Relaxed structures from a DFT study of these cases:
- a 2-atom In cluster on bare TiN(111), ending in Ti
- a single In adatom on bare TiN(111), ending in Ti
- a 3-atom In cluster on bare TiN(111), ending in Ti
- a 4-atom In cluster on bare TiN(111), ending in Ti

They can include metastable forms and reference structures, such as a clean host or a free molecule. Learned potentials proposed many of the starting structures, and made any amorphous part.

A slab (InN36O12Ti48, net moment 5.5 μB), relaxed in PBEsol with the first 48 atoms held:
97
Lattice="10.3475 0 0 -5.1737 8.9612 0 0 0 26.7" pbc="T T F"
O 1.725 0 2
O 6.898 0 2
O -0.862 1.494 2
O 4.311 1.494 2
O 1.725 2.987 2
O 6.898 2.987 2
O -0.862 4.481 2
O 4.311 4.481 2
O -3.449 5.974 2
O 1.725 5.974 2
O -0.862 7.468 2
O 4.311 7.468 2
Ti 3.449 0 2.95
Ti 8.623 0 2.95
Ti 0.862 1.494 2.95
Ti 6.036 1.494 2.95
Ti -1.725 2.987 2.95
Ti 3.449 2.987 2.95
Ti 0.862 4.481 2.95
Ti 6.036 4.481 2.95
Ti -1.725 5.974 2.95
Ti 3.449 5.974 2.95
Ti -4.312 7.468 2.95
Ti 0.862 7.468 2.95
N 0 0 4.17
N 5.174 0 4.17
N 2.587 1.494 4.17
N 7.761 1.494 4.17
N 0 2.987 4.17
N 5.174 2.987 4.17
N -2.587 4.481 4.17
N 2.587 4.481 4.17
N 0 5.974 4.17
N 5.174 5.974 4.17
N -2.587 7.468 4.17
N 2.587 7.468 4.17
Ti 1.725 0 5.389
Ti 6.898 0 5.389
Ti -0.862 1.494 5.389
Ti 4.311 1.494 5.389
Ti 1.725 2.987 5.389
Ti 6.898 2.987 5.389
Ti -0.862 4.481 5.389
Ti 4.311 4.481 5.389
Ti -3.449 5.974 5.389
Ti 1.725 5.974 5.389
Ti -0.862 7.468 5.389
Ti 4.311 7.468 5.389
N 3.445 0 6.613
N 8.625 0.004 6.608
N 0.865 1.497 6.613
N 6.037 1.492 6.613
N -1.723 2.991 6.613
N 3.45 2.984 6.614
N 0.863 4.482 6.613
N 6.038 4.477 6.613
N -1.728 5.974 6.613
N 3.451 5.97 6.608
N 0.858 7.468 6.608
N 6.034 7.468 6.613
Ti 0.002 0.007 7.837
Ti 2.587 1.493 7.846
Ti 7.765 1.499 7.837
Ti 0.002 2.991 7.847
Ti 5.176 2.983 7.847
Ti -2.587 4.48 7.846
Ti 2.592 4.475 7.837
Ti -0.007 5.976 7.837
Ti 5.176 5.967 7.837
Ti -2.591 7.467 7.847
Ti 2.587 7.467 7.827
Ti -0.008 8.959 7.837
N 6.898 0.001 9.043
N 1.724 5.974 9.043
N 4.312 7.468 9.043
N 1.722 -0.001 9.073
N -0.858 1.502 9.058
N 4.313 1.492 9.073
N 1.725 2.99 9.073
N 6.899 2.985 9.073
N -0.861 4.482 9.073
N 4.316 4.473 9.059
N 6.896 5.975 9.073
N -0.872 7.468 9.059
Ti 8.623 0.001 10.133
Ti 3.449 5.974 10.134
Ti 0.862 7.468 10.133
Ti 0.858 1.499 10.154
Ti 6.05 1.47 10.16
Ti -1.718 2.986 10.154
Ti 3.456 2.989 10.155
Ti 0.876 4.504 10.159
Ti 6.031 4.476 10.155
Ti -1.726 5.981 10.154
Ti 6.008 7.468 10.159
Ti -1.726 8.955 10.155
In 2.588 7.474 12.371

A slab (InN36O12Ti48, net moment 5.4 μB), relaxed in PBEsol with the first 48 atoms held:
97
Lattice="10.3475 0 0 -5.1737 8.9612 0 0 0 26.7" pbc="T T F"
O 1.725 0 2
O 6.898 0 2
O -0.862 1.494 2
O 4.311 1.494 2
O 1.725 2.987 2
O 6.898 2.987 2
O -0.862 4.481 2
O 4.311 4.481 2
O -3.449 5.974 2
O 1.725 5.974 2
O -0.862 7.468 2
O 4.311 7.468 2
Ti 3.449 0 2.95
Ti 8.623 0 2.95
Ti 0.862 1.494 2.95
Ti 6.036 1.494 2.95
Ti -1.725 2.987 2.95
Ti 3.449 2.987 2.95
Ti 0.862 4.481 2.95
Ti 6.036 4.481 2.95
Ti -1.725 5.974 2.95
Ti 3.449 5.974 2.95
Ti -4.312 7.468 2.95
Ti 0.862 7.468 2.95
N 0 0 4.17
N 5.174 0 4.17
N 2.587 1.494 4.17
N 7.761 1.494 4.17
N 0 2.987 4.17
N 5.174 2.987 4.17
N -2.587 4.481 4.17
N 2.587 4.481 4.17
N 0 5.974 4.17
N 5.174 5.974 4.17
N -2.587 7.468 4.17
N 2.587 7.468 4.17
Ti 1.725 0 5.389
Ti 6.898 0 5.389
Ti -0.862 1.494 5.389
Ti 4.311 1.494 5.389
Ti 1.725 2.987 5.389
Ti 6.898 2.987 5.389
Ti -0.862 4.481 5.389
Ti 4.311 4.481 5.389
Ti -3.449 5.974 5.389
Ti 1.725 5.974 5.389
Ti -0.862 7.468 5.389
Ti 4.311 7.468 5.389
N 0.858 1.494 6.611
N 6.039 1.494 6.606
N -1.724 2.99 6.613
N 3.448 2.99 6.607
N 0.86 4.48 6.613
N 6.038 4.484 6.611
N -1.723 5.973 6.613
N 3.451 5.976 6.613
N 0.864 7.464 6.611
N 6.034 7.468 6.613
N -1.726 8.959 6.606
N 3.45 8.959 6.613
Ti -0.001 0.002 7.847
Ti 2.582 1.493 7.831
Ti 7.763 1.494 7.841
Ti -0.002 2.985 7.847
Ti 5.176 2.991 7.83
Ti -2.588 4.483 7.847
Ti 2.586 4.482 7.841
Ti 0.002 5.974 7.846
Ti 5.176 5.974 7.847
Ti -2.588 7.466 7.84
Ti 2.585 7.465 7.846
Ti 0.003 8.957 7.83
N 4.311 1.493 9.009
N -0.856 1.494 9.069
N 1.717 2.99 9.065
N 6.904 2.993 9.064
N -0.863 4.481 9.072
N 4.313 4.488 9.064
N 1.722 5.979 9.069
N 6.896 5.969 9.069
N -0.86 7.46 9.064
N 4.311 7.468 9.072
N -3.457 8.959 9.064
N 1.73 8.956 9.064
Ti 3.456 0.013 10.121
Ti 6.022 1.494 10.121
Ti 3.457 2.974 10.122
Ti 8.626 0.007 10.155
Ti 0.879 1.494 10.157
Ti -1.721 2.981 10.155
Ti 0.866 4.487 10.155
Ti 6.028 4.466 10.157
Ti -1.732 5.976 10.155
Ti 3.442 5.974 10.155
Ti -4.308 7.462 10.155
Ti 0.854 7.483 10.157
In 4.317 1.486 12.388

A slab (InN36O12Ti48, net moment 7.7 μB), relaxed in r2SCAN+rVV10 with the first 48 atoms held:
97
Lattice="10.3475 0 0 -5.1737 8.9612 0 0 0 26.7" pbc="T T F"
O 1.725 0 2
O 6.898 0 2
O -0.862 1.494 2
O 4.311 1.494 2
O 1.725 2.987 2
O 6.898 2.987 2
O -0.862 4.481 2
O 4.311 4.481 2
O -3.449 5.974 2
O 1.725 5.974 2
O -0.862 7.468 2
O 4.311 7.468 2
Ti 3.449 0 2.95
Ti 8.623 0 2.95
Ti 0.862 1.494 2.95
Ti 6.036 1.494 2.95
Ti -1.725 2.987 2.95
Ti 3.449 2.987 2.95
Ti 0.862 4.481 2.95
Ti 6.036 4.481 2.95
Ti -1.725 5.974 2.95
Ti 3.449 5.974 2.95
Ti -4.312 7.468 2.95
Ti 0.862 7.468 2.95
N 0 0 4.17
N 5.174 0 4.17
N 2.587 1.494 4.17
N 7.761 1.494 4.17
N 0 2.987 4.17
N 5.174 2.987 4.17
N -2.587 4.481 4.17
N 2.587 4.481 4.17
N 0 5.974 4.17
N 5.174 5.974 4.17
N -2.587 7.468 4.17
N 2.587 7.468 4.17
Ti 1.725 0 5.389
Ti 6.898 0 5.389
Ti -0.862 1.494 5.389
Ti 4.311 1.494 5.389
Ti 1.725 2.987 5.389
Ti 6.898 2.987 5.389
Ti -0.862 4.481 5.389
Ti 4.311 4.481 5.389
Ti -3.449 5.974 5.389
Ti 1.725 5.974 5.389
Ti -0.862 7.468 5.389
Ti 4.311 7.468 5.389
N 3.446 0.001 6.63
N 8.625 0.004 6.624
N 0.865 1.496 6.63
N 6.036 1.493 6.629
N -1.724 2.99 6.63
N 3.45 2.984 6.63
N 0.863 4.482 6.629
N 6.038 4.479 6.63
N -1.727 5.973 6.63
N 3.451 5.971 6.624
N -4.312 7.468 6.629
N 0.859 7.468 6.624
Ti 0.002 0.005 7.862
Ti 5.169 0 7.862
Ti 2.587 1.494 7.872
Ti 7.764 1.498 7.862
Ti 0 2.987 7.873
Ti 5.174 2.987 7.873
Ti -2.587 4.481 7.872
Ti 2.59 4.477 7.863
Ti -0.005 5.975 7.863
Ti 5.176 5.97 7.862
Ti -2.587 7.468 7.874
Ti 2.587 7.468 7.855
N 1.724 0 9.093
N 6.896 0.003 9.068
N -0.86 1.498 9.076
N 4.311 1.493 9.093
N 1.725 2.987 9.093
N 6.899 2.987 9.092
N -0.862 4.482 9.093
N 4.314 4.476 9.076
N -3.45 5.974 9.093
N 1.723 5.971 9.068
N -0.867 7.468 9.077
N 4.315 7.468 9.068
Ti 8.622 -0.001 10.188
Ti 0.852 1.495 10.217
Ti 6.047 1.475 10.222
Ti -1.719 2.98 10.217
Ti 3.455 2.995 10.217
Ti 0.873 4.499 10.221
Ti 6.026 4.479 10.217
Ti -1.721 5.984 10.217
Ti 3.449 5.976 10.19
Ti 0.864 7.468 10.19
Ti 6.014 7.468 10.222
Ti -1.721 8.952 10.217
In 2.592 7.473 12.458

A slab (InN36O12Ti48, net moment 6.5 μB), relaxed in RPBE with the first 48 atoms held:
97
Lattice="10.3475 0 0 -5.1737 8.9612 0 0 0 26.7" pbc="T T F"
O 1.725 0 2
O 6.898 0 2
O -0.862 1.494 2
O 4.311 1.494 2
O 1.725 2.987 2
O 6.898 2.987 2
O -0.862 4.481 2
O 4.311 4.481 2
O -3.449 5.974 2
O 1.725 5.974 2
O -0.862 7.468 2
O 4.311 7.468 2
Ti 3.449 0 2.95
Ti 8.623 0 2.95
Ti 0.862 1.494 2.95
Ti 6.036 1.494 2.95
Ti -1.725 2.987 2.95
Ti 3.449 2.987 2.95
Ti 0.862 4.481 2.95
Ti 6.036 4.481 2.95
Ti -1.725 5.974 2.95
Ti 3.449 5.974 2.95
Ti -4.312 7.468 2.95
Ti 0.862 7.468 2.95
N 0 0 4.17
N 5.174 0 4.17
N 2.587 1.494 4.17
N 7.761 1.494 4.17
N 0 2.987 4.17
N 5.174 2.987 4.17
N -2.587 4.481 4.17
N 2.587 4.481 4.17
N 0 5.974 4.17
N 5.174 5.974 4.17
N -2.587 7.468 4.17
N 2.587 7.468 4.17
Ti 1.725 0 5.389
Ti 6.898 0 5.389
Ti -0.862 1.494 5.389
Ti 4.311 1.494 5.389
Ti 1.725 2.987 5.389
Ti 6.898 2.987 5.389
Ti -0.862 4.481 5.389
Ti 4.311 4.481 5.389
Ti -3.449 5.974 5.389
Ti 1.725 5.974 5.389
Ti -0.862 7.468 5.389
Ti 4.311 7.468 5.389
N 3.446 0.001 6.663
N 8.625 0.003 6.656
N 0.864 1.496 6.662
N 6.036 1.493 6.662
N -1.724 2.99 6.663
N 3.45 2.984 6.663
N 0.863 4.482 6.662
N 6.038 4.479 6.663
N -1.727 5.974 6.663
N 3.451 5.971 6.656
N -4.312 7.468 6.662
N 0.859 7.468 6.656
Ti 0.001 0.006 7.917
Ti 2.587 1.493 7.927
Ti 7.765 1.498 7.917
Ti 0.001 2.989 7.927
Ti 5.175 2.986 7.927
Ti -2.587 4.481 7.927
Ti 2.591 4.477 7.917
Ti -0.006 5.976 7.917
Ti 5.175 5.969 7.917
Ti -2.588 7.468 7.927
Ti 2.587 7.468 7.911
Ti -0.005 8.959 7.917
N 6.897 0.002 9.146
N 1.723 5.972 9.147
N 4.314 7.468 9.146
N 1.724 0 9.173
N -0.86 1.498 9.159
N 4.312 1.493 9.173
N 1.725 2.988 9.173
N 6.899 2.987 9.173
N -0.862 4.481 9.173
N 4.314 4.476 9.159
N -3.45 5.975 9.173
N -0.866 7.468 9.16
Ti 0.855 1.496 10.307
Ti 6.048 1.474 10.31
Ti -1.719 2.982 10.308
Ti 3.455 2.993 10.308
Ti 0.874 4.501 10.31
Ti 6.028 4.479 10.308
Ti -1.723 5.982 10.307
Ti 3.448 5.976 10.288
Ti 0.866 7.468 10.289
Ti 6.011 7.468 10.312
Ti -1.723 8.953 10.308
Ti 3.448 8.96 10.287
In 2.603 7.473 12.659

A slab (In2N36O12Ti48, net moment 2.7 μB), relaxed in PBEsol with the first 48 atoms held:
98
Lattice="10.3475 0 0 -5.1737 8.9612 0 0 0 26.7" pbc="T T F"
O 1.725 0 2
O 6.898 0 2
O -0.862 1.494 2
O 4.311 1.494 2
O 1.725 2.987 2
O 6.898 2.987 2
O -0.862 4.481 2
O 4.311 4.481 2
O -3.449 5.974 2
O 1.725 5.974 2
O -0.862 7.468 2
O 4.311 7.468 2
Ti 3.449 0 2.95
Ti 8.623 0 2.95
Ti 0.862 1.494 2.95
Ti 6.036 1.494 2.95
Ti -1.725 2.987 2.95
Ti 3.449 2.987 2.95
Ti 0.862 4.481 2.95
Ti 6.036 4.481 2.95
Ti -1.725 5.974 2.95
Ti 3.449 5.974 2.95
Ti -4.312 7.468 2.95
Ti 0.862 7.468 2.95
N 0 0 4.17
N 5.174 0 4.17
N 2.587 1.494 4.17
N 7.761 1.494 4.17
N 0 2.987 4.17
N 5.174 2.987 4.17
N -2.587 4.481 4.17
N 2.587 4.481 4.17
N 0 5.974 4.17
N 5.174 5.974 4.17
N -2.587 7.468 4.17
N 2.587 7.468 4.17
Ti 1.725 0 5.389
Ti 6.898 0 5.389
Ti -0.862 1.494 5.389
Ti 4.311 1.494 5.389
Ti 1.725 2.987 5.389
Ti 6.898 2.987 5.389
Ti -0.862 4.481 5.389
Ti 4.311 4.481 5.389
Ti -3.449 5.974 5.389
Ti 1.725 5.974 5.389
Ti -0.862 7.468 5.389
Ti 4.311 7.468 5.389
N 3.446 0 6.608
N 8.627 -0.001 6.608
N 0.858 1.497 6.611
N 6.038 1.498 6.602
N -1.721 2.995 6.611
N 3.446 2.991 6.608
N 0.862 4.482 6.614
N 6.041 4.487 6.611
N -1.723 5.977 6.615
N 3.454 5.972 6.611
N -4.31 7.468 6.614
N 0.864 7.465 6.609
Ti 0.003 0.001 7.844
Ti 2.575 1.496 7.833
Ti 7.767 1.5 7.825
Ti 5.176 2.996 7.826
Ti 2.586 4.484 7.845
Ti 0.002 5.976 7.848
Ti -2.586 7.47 7.847
Ti 2.594 7.458 7.833
Ti -0.004 8.954 7.822
Ti 0 2.989 7.852
Ti -2.583 4.487 7.851
Ti 5.175 5.976 7.851
N 4.304 1.498 9.004
N 1.732 8.957 9.005
N 1.727 0.002 9.074
N -0.855 1.502 9.066
N 1.712 2.989 9.073
N 6.909 3.006 9.053
N -0.86 4.481 9.075
N 4.315 4.491 9.067
N -3.449 5.976 9.075
N 1.725 5.978 9.075
N -0.86 7.472 9.066
N 4.319 7.457 9.073
Ti 3.474 0.026 10.142
Ti 8.613 0.002 10.116
Ti 6.039 1.499 10.08
Ti 3.456 2.979 10.118
Ti 0.872 7.504 10.144
Ti 0.867 1.494 10.165
Ti 8.619 2.977 10.162
Ti 0.86 4.49 10.156
Ti 6.03 4.473 10.162
Ti -1.721 5.981 10.153
Ti 3.447 5.979 10.165
Ti -4.302 7.47 10.156
In 7.041 0.242 12.444
In 4.45 1.711 12.443

A slab (In2N36O12Ti48, net moment 2.7 μB), relaxed in PBEsol with the first 48 atoms held:
98
Lattice="10.3475 0 0 -5.1737 8.9612 0 0 0 26.7" pbc="T T F"
O 1.725 0 2
O 6.898 0 2
O -0.862 1.494 2
O 4.311 1.494 2
O 1.725 2.987 2
O 6.898 2.987 2
O -0.862 4.481 2
O 4.311 4.481 2
O -3.449 5.974 2
O 1.725 5.974 2
O -0.862 7.468 2
O 4.311 7.468 2
Ti 3.449 0 2.95
Ti 8.623 0 2.95
Ti 0.862 1.494 2.95
Ti 6.036 1.494 2.95
Ti -1.725 2.987 2.95
Ti 3.449 2.987 2.95
Ti 0.862 4.481 2.95
Ti 6.036 4.481 2.95
Ti -1.725 5.974 2.95
Ti 3.449 5.974 2.95
Ti -4.312 7.468 2.95
Ti 0.862 7.468 2.95
N 0 0 4.17
N 5.174 0 4.17
N 2.587 1.494 4.17
N 7.761 1.494 4.17
N 0 2.987 4.17
N 5.174 2.987 4.17
N -2.587 4.481 4.17
N 2.587 4.481 4.17
N 0 5.974 4.17
N 5.174 5.974 4.17
N -2.587 7.468 4.17
N 2.587 7.468 4.17
Ti 1.725 0 5.389
Ti 6.898 0 5.389
Ti -0.862 1.494 5.389
Ti 4.311 1.494 5.389
Ti 1.725 2.987 5.389
Ti 6.898 2.987 5.389
Ti -0.862 4.481 5.389
Ti 4.311 4.481 5.389
Ti -3.449 5.974 5.389
Ti 1.725 5.974 5.389
Ti -0.862 7.468 5.389
Ti 4.311 7.468 5.389
N 8.626 0 6.614
N 0.86 1.494 6.609
N 6.04 1.492 6.606
N 3.451 2.991 6.602
N 8.618 2.991 6.611
N 0.859 4.484 6.607
N 6.039 4.49 6.611
N -1.725 5.977 6.615
N 3.455 5.981 6.611
N -4.309 7.471 6.616
N 0.868 7.465 6.611
N -1.723 8.959 6.61
Ti 0.001 0.003 7.849
Ti 2.582 1.485 7.823
Ti 7.766 1.493 7.841
Ti -0.014 2.989 7.833
Ti 5.179 2.993 7.823
Ti 2.588 4.489 7.824
Ti -0.002 5.978 7.843
Ti 0.007 8.95 7.834
Ti -2.588 4.484 7.852
Ti 5.179 5.981 7.851
Ti -2.584 7.472 7.851
Ti 2.59 7.468 7.851
N 4.319 1.489 9.005
N 1.716 2.992 9.002
N 1.729 0.006 9.071
N -0.859 1.496 9.075
N 6.906 2.997 9.063
N -0.878 4.483 9.072
N 4.322 4.498 9.051
N -3.447 5.976 9.077
N 1.729 5.984 9.066
N -0.863 7.475 9.078
N 4.312 7.469 9.076
N 1.736 8.947 9.07
Ti 0.887 1.526 10.146
Ti 6.033 1.492 10.105
Ti 3.449 2.989 10.076
Ti 0.865 4.473 10.114
Ti 3.463 0.044 10.156
Ti 8.635 0.001 10.156
Ti -1.724 2.989 10.166
Ti 6.029 4.467 10.165
Ti -1.729 5.985 10.156
Ti 3.443 5.961 10.162
Ti -4.307 7.477 10.154
Ti 0.863 7.47 10.164
In 4.598 1.915 12.444
In 1.928 3.284 12.437

A slab (In2N36O12Ti48, net moment 3.9 μB), relaxed in PBEsol with the first 48 atoms held:
98
Lattice="10.3475 0 0 -5.1737 8.9612 0 0 0 26.7" pbc="T T F"
O 1.725 0 2
O 6.898 0 2
O -0.862 1.494 2
O 4.311 1.494 2
O 1.725 2.987 2
O 6.898 2.987 2
O -0.862 4.481 2
O 4.311 4.481 2
O -3.449 5.974 2
O 1.725 5.974 2
O -0.862 7.468 2
O 4.311 7.468 2
Ti 3.449 0 2.95
Ti 8.623 0 2.95
Ti 0.862 1.494 2.95
Ti 6.036 1.494 2.95
Ti -1.725 2.987 2.95
Ti 3.449 2.987 2.95
Ti 0.862 4.481 2.95
Ti 6.036 4.481 2.95
Ti -1.725 5.974 2.95
Ti 3.449 5.974 2.95
Ti -4.312 7.468 2.95
Ti 0.862 7.468 2.95
N 0 0 4.17
N 5.174 0 4.17
N 2.587 1.494 4.17
N 7.761 1.494 4.17
N 0 2.987 4.17
N 5.174 2.987 4.17
N -2.587 4.481 4.17
N 2.587 4.481 4.17
N 0 5.974 4.17
N 5.174 5.974 4.17
N -2.587 7.468 4.17
N 2.587 7.468 4.17
Ti 1.725 0 5.389
Ti 6.898 0 5.389
Ti -0.862 1.494 5.389
Ti 4.311 1.494 5.389
Ti 1.725 2.987 5.389
Ti 6.898 2.987 5.389
Ti -0.862 4.481 5.389
Ti 4.311 4.481 5.389
Ti -3.449 5.974 5.389
Ti 1.725 5.974 5.389
Ti -0.862 7.468 5.389
Ti 4.311 7.468 5.389
N 8.626 0.006 6.613
N 0.865 1.497 6.613
N 6.04 1.492 6.612
N 3.452 2.987 6.608
N 8.62 2.99 6.613
N 0.861 4.483 6.608
N 6.035 4.483 6.613
N -1.728 5.976 6.612
N 3.452 5.979 6.609
N -4.309 7.474 6.613
N 0.865 7.468 6.613
N -1.721 8.96 6.613
Ti 0.004 0.006 7.846
Ti 2.593 1.488 7.835
Ti 7.761 1.495 7.844
Ti -0.008 2.989 7.835
Ti 5.178 2.981 7.835
Ti 2.588 4.483 7.834
Ti 7.757 4.482 7.846
Ti -0.007 5.974 7.835
Ti 5.178 5.983 7.835
Ti -2.586 7.469 7.845
Ti 2.592 7.475 7.836
Ti 0.004 8.959 7.846
N 1.725 2.989 9.042
N 4.315 4.485 9.042
N 1.727 5.979 9.042
N 1.728 0.007 9.07
N -0.857 1.5 9.07
N 4.321 1.483 9.056
N 6.896 2.992 9.07
N -0.876 4.484 9.056
N 6.896 5.976 9.07
N -0.857 7.468 9.07
N 4.321 7.484 9.057
N 1.728 8.96 9.07
Ti 3.461 0.005 10.148
Ti 8.634 0.008 10.148
Ti 6.037 1.492 10.148
Ti -1.726 2.999 10.148
Ti 3.454 2.992 10.126
Ti 0.863 4.487 10.127
Ti -1.726 5.974 10.148
Ti 3.454 5.982 10.128
Ti -4.31 7.481 10.148
Ti 0.879 1.523 10.157
Ti 6.012 4.487 10.157
Ti 0.88 7.449 10.156
In 2.588 4.478 12.385
In 2.393 4.931 15.227

A slab (In2N36O12Ti48, net moment 4 μB), relaxed in PBEsol with the first 48 atoms held:
98
Lattice="10.3475 0 0 -5.1737 8.9612 0 0 0 26.7" pbc="T T F"
O 1.725 0 2
O 6.898 0 2
O -0.862 1.494 2
O 4.311 1.494 2
O 1.725 2.987 2
O 6.898 2.987 2
O -0.862 4.481 2
O 4.311 4.481 2
O -3.449 5.974 2
O 1.725 5.974 2
O -0.862 7.468 2
O 4.311 7.468 2
Ti 3.449 0 2.95
Ti 8.623 0 2.95
Ti 0.862 1.494 2.95
Ti 6.036 1.494 2.95
Ti -1.725 2.987 2.95
Ti 3.449 2.987 2.95
Ti 0.862 4.481 2.95
Ti 6.036 4.481 2.95
Ti -1.725 5.974 2.95
Ti 3.449 5.974 2.95
Ti -4.312 7.468 2.95
Ti 0.862 7.468 2.95
N 0 0 4.17
N 5.174 0 4.17
N 2.587 1.494 4.17
N 7.761 1.494 4.17
N 0 2.987 4.17
N 5.174 2.987 4.17
N -2.587 4.481 4.17
N 2.587 4.481 4.17
N 0 5.974 4.17
N 5.174 5.974 4.17
N -2.587 7.468 4.17
N 2.587 7.468 4.17
Ti 1.725 0 5.389
Ti 6.898 0 5.389
Ti -0.862 1.494 5.389
Ti 4.311 1.494 5.389
Ti 1.725 2.987 5.389
Ti 6.898 2.987 5.389
Ti -0.862 4.481 5.389
Ti 4.311 4.481 5.389
Ti -3.449 5.974 5.389
Ti 1.725 5.974 5.389
Ti -0.862 7.468 5.389
Ti 4.311 7.468 5.389
N 8.625 0.004 6.609
N 0.865 1.494 6.614
N 6.04 1.497 6.612
N -1.721 2.993 6.613
N 3.452 2.982 6.614
N 0.866 4.479 6.609
N 6.034 4.478 6.614
N -1.729 5.974 6.609
N 3.449 5.97 6.609
N 0.86 7.471 6.606
N 6.029 7.467 6.613
N -1.729 8.959 6.613
Ti 0.004 0.005 7.84
Ti 5.168 0.01 7.828
Ti 2.587 1.49 7.85
Ti 7.77 1.505 7.839
Ti 0.007 2.986 7.845
Ti 5.177 2.985 7.849
Ti 2.592 4.47 7.834
Ti 7.754 4.48 7.839
Ti -0.002 5.974 7.827
Ti 5.172 5.968 7.845
Ti -2.602 7.465 7.839
Ti 2.587 7.469 7.826
N 6.903 0.009 9.029
N 1.725 5.973 9.031
N -0.873 7.469 9.03
N -0.852 1.51 9.071
N 4.315 1.488 9.078
N 1.728 2.981 9.071
N 6.902 2.986 9.08
N -0.857 4.479 9.057
N 4.316 4.474 9.071
N 6.879 5.974 9.071
N 4.31 7.463 9.057
N -3.45 8.957 9.081
Ti 8.615 0.001 10.13
Ti 0.871 4.503 10.147
Ti -1.721 5.982 10.129
Ti 3.427 5.979 10.146
Ti 0.855 7.483 10.108
Ti 0.868 1.496 10.159
Ti 6.059 1.471 10.159
Ti -1.709 3.006 10.166
Ti 3.453 2.983 10.155
Ti 6.032 4.478 10.158
Ti 6.012 7.464 10.166
Ti -1.715 8.931 10.16
In -0.088 6.129 12.436
In 2.5 7.613 12.434

A slab (In2N36O12Ti48, net moment 4 μB), relaxed in PBEsol with the first 48 atoms held:
98
Lattice="10.3475 0 0 -5.1737 8.9612 0 0 0 26.7" pbc="T T F"
O 1.725 0 2
O 6.898 0 2
O -0.862 1.494 2
O 4.311 1.494 2
O 1.725 2.987 2
O 6.898 2.987 2
O -0.862 4.481 2
O 4.311 4.481 2
O -3.449 5.974 2
O 1.725 5.974 2
O -0.862 7.468 2
O 4.311 7.468 2
Ti 3.449 0 2.95
Ti 8.623 0 2.95
Ti 0.862 1.494 2.95
Ti 6.036 1.494 2.95
Ti -1.725 2.987 2.95
Ti 3.449 2.987 2.95
Ti 0.862 4.481 2.95
Ti 6.036 4.481 2.95
Ti -1.725 5.974 2.95
Ti 3.449 5.974 2.95
Ti -4.312 7.468 2.95
Ti 0.862 7.468 2.95
N 0 0 4.17
N 5.174 0 4.17
N 2.587 1.494 4.17
N 7.761 1.494 4.17
N 0 2.987 4.17
N 5.174 2.987 4.17
N -2.587 4.481 4.17
N 2.587 4.481 4.17
N 0 5.974 4.17
N 5.174 5.974 4.17
N -2.587 7.468 4.17
N 2.587 7.468 4.17
Ti 1.725 0 5.389
Ti 6.898 0 5.389
Ti -0.862 1.494 5.389
Ti 4.311 1.494 5.389
Ti 1.725 2.987 5.389
Ti 6.898 2.987 5.389
Ti -0.862 4.481 5.389
Ti 4.311 4.481 5.389
Ti -3.449 5.974 5.389
Ti 1.725 5.974 5.389
Ti -0.862 7.468 5.389
Ti 4.311 7.468 5.389
N 3.453 0.003 6.613
N 8.626 0.001 6.615
N 0.865 1.488 6.614
N 6.039 1.499 6.613
N -1.721 2.985 6.609
N 3.447 2.985 6.615
N 0.863 4.477 6.609
N 6.031 4.481 6.609
N -1.726 5.977 6.605
N 3.443 5.974 6.613
N 0.865 7.472 6.609
N 6.032 7.466 6.613
Ti 5.184 0.011 7.84
Ti 2.591 1.492 7.85
Ti 7.767 1.492 7.846
Ti 0.006 2.978 7.834
Ti 5.168 2.987 7.84
Ti 2.585 4.475 7.846
Ti 7.759 4.481 7.827
Ti 0.001 5.976 7.826
Ti 5.16 5.971 7.839
Ti -2.592 7.476 7.829
Ti 2.59 7.473 7.84
Ti 5.173 8.957 7.85
N -0.862 4.479 9.032
N 6.889 5.974 9.03
N -0.858 7.476 9.03
N 6.908 0.017 9.073
N -0.859 1.488 9.07
N 4.315 1.492 9.081
N 1.728 2.981 9.07
N 6.903 2.986 9.057
N 4.292 4.48 9.073
N 1.723 5.969 9.057
N 4.311 7.463 9.08
N -3.445 8.955 9.078
Ti -1.716 3.009 10.147
Ti 0.839 4.485 10.147
Ti 6.04 4.488 10.13
Ti -1.732 5.988 10.109
Ti 0.854 7.468 10.13
Ti 8.629 0.003 10.157
Ti 0.866 1.488 10.154
Ti 6.051 1.512 10.166
Ti 3.444 2.983 10.157
Ti 3.425 5.97 10.166
Ti 6.045 7.437 10.16
Ti -1.702 8.938 10.16
In -2.672 4.633 12.436
In -0.088 6.125 12.437
